Relaxed structures from a DFT study of a free-standing (100) film of 3 cation layers cut from monoclinic (P21/c) HfO2; bare

They can include metastable forms, forms that only their symmetry keeps from distorting, and reference structures, such as a clean host or a free molecule. Many lattices were held, and may come from another functional. Learned potentials proposed many of the starting structures, and made any amorphous part.

A film (6 Hf and 12 O atoms), relaxed in r2SCAN+rVV10:
18
Lattice="5.1829 0 0 0 5.2489 0 0 0 21" pbc="T T F"
O 0.899 1.21 6.999
O 1.671 3.835 6.999
Hf 2.204 0.187 8.03
Hf 0.366 2.811 8.03
O 3.808 1.498 8.785
O 3.945 4.123 8.785
O 1.318 1.631 9.457
O 1.252 4.256 9.457
Hf 4.863 0.267 10.212
Hf 2.89 2.891 10.211
O 4.336 1.995 11.332
O 3.417 4.619 11.333
O 0.762 0.138 11.897
O 1.807 2.763 11.896
Hf 0.495 1.929 13.013
Hf 2.075 4.554 13.013
O 1.988 0.993 14
O 0.584 3.617 14.001

A film (6 Hf and 12 O atoms), relaxed in r2SCAN+rVV10:
18
Lattice="5.1829 0 0 0 5.2489 0 0 0 20.6" pbc="T T F"
O 0.907 1.231 6.983
O 1.666 3.856 6.984
Hf 2.248 0.215 7.986
Hf 0.324 2.84 7.986
O 3.817 1.503 8.741
O 3.939 4.128 8.741
O 1.323 1.682 9.425
O 1.25 4.307 9.425
Hf 4.999 0.343 10.207
Hf 2.757 2.968 10.207
O 4.395 2.203 11.071
O 3.36 4.828 11.071
O 0.805 0.354 12.075
O 1.767 2.98 12.075
Hf 5.1 2.136 12.887
Hf 2.658 4.761 12.888
O 3.569 1.075 13.617
O 4.187 3.699 13.616

A film (6 Hf and 12 O atoms), relaxed in r2SCAN+rVV10:
18
Lattice="5.1829 0 0 0 5.2489 0 0 0 21" pbc="T T F"
O 1.636 1.846 6.987
O 0.955 4.471 6.988
Hf 2.219 0.291 8.035
Hf 0.373 2.915 8.035
O 3.934 1.571 8.781
O 3.841 4.196 8.781
O 1.334 1.506 9.477
O 1.258 4.131 9.477
Hf 4.875 0.249 10.222
Hf 2.9 2.873 10.222
O 4.336 1.936 11.356
O 3.44 4.56 11.357
O 0.78 0.081 11.9
O 1.812 2.706 11.9
Hf 0.507 1.871 13.025
Hf 2.085 4.495 13.025
O 1.997 0.933 14.012
O 0.595 3.557 14.013

A film (6 Hf and 12 O atoms), relaxed in r2SCAN+rVV10:
18
Lattice="5.1829 0 0 0 5.2489 0 0 0 21" pbc="T T F"
O 0.907 1.204 6.996
O 1.679 3.822 7.026
Hf 2.226 0.189 8.028
Hf 0.352 2.803 8.028
O 3.964 4.13 8.748
O 3.821 1.474 8.797
O 1.328 1.628 9.442
O 1.257 4.271 9.484
Hf 4.912 0.279 10.21
Hf 2.832 2.911 10.212
O 4.451 2.133 11.172
O 3.427 4.67 11.236
O 1.911 2.773 11.973
O 0.84 0.305 12.076
Hf 5.178 1.917 13.003
Hf 2.225 4.527 12.988
O 3.592 0.773 13.622
O 0.719 3.5 14.004

A film (6 Hf and 12 O atoms), relaxed in r2SCAN+rVV10:
18
Lattice="5.1829 0 0 0 5.2489 0 0 0 21.3" pbc="T T F"
O 0.969 1.228 7.006
O 1.756 3.826 7.061
Hf 2.279 0.217 8.044
Hf 0.409 2.81 8.053
O 3.887 1.468 8.796
O 4.023 4.13 8.814
O 1.38 1.652 9.472
O 1.322 4.325 9.494
Hf 2.908 2.937 10.16
Hf 4.985 0.279 10.346
O 4.35 2.026 11.205
O 3.53 4.608 11.336
O 1.607 2.968 11.784
O 0.819 0.326 12.394
Hf 0.179 2.168 13.01
Hf 2.366 4.207 13.109
O 3.672 2.857 13.698
O 1.102 3.351 14.294

A film (6 Hf and 12 O atoms), relaxed in r2SCAN+rVV10:
18
Lattice="5.1829 0 0 0 5.2489 0 0 0 21.1" pbc="T T F"
O 4.124 1.945 7.005
O 1.532 4.57 7.005
Hf 2.87 0.669 7.827
Hf 0.279 3.293 7.827
O 1.376 1.782 8.606
O 3.967 4.406 8.606
O 3.571 1.35 9.751
O 0.979 3.975 9.751
Hf 2.073 2.493 10.55
Hf 4.664 5.117 10.55
O 0.979 1.01 11.35
O 3.571 3.634 11.35
O 3.969 0.577 12.495
O 1.378 3.202 12.495
Hf 0.281 1.689 13.274
Hf 2.872 4.314 13.274
O 1.535 0.413 14.095
O 4.126 3.038 14.095
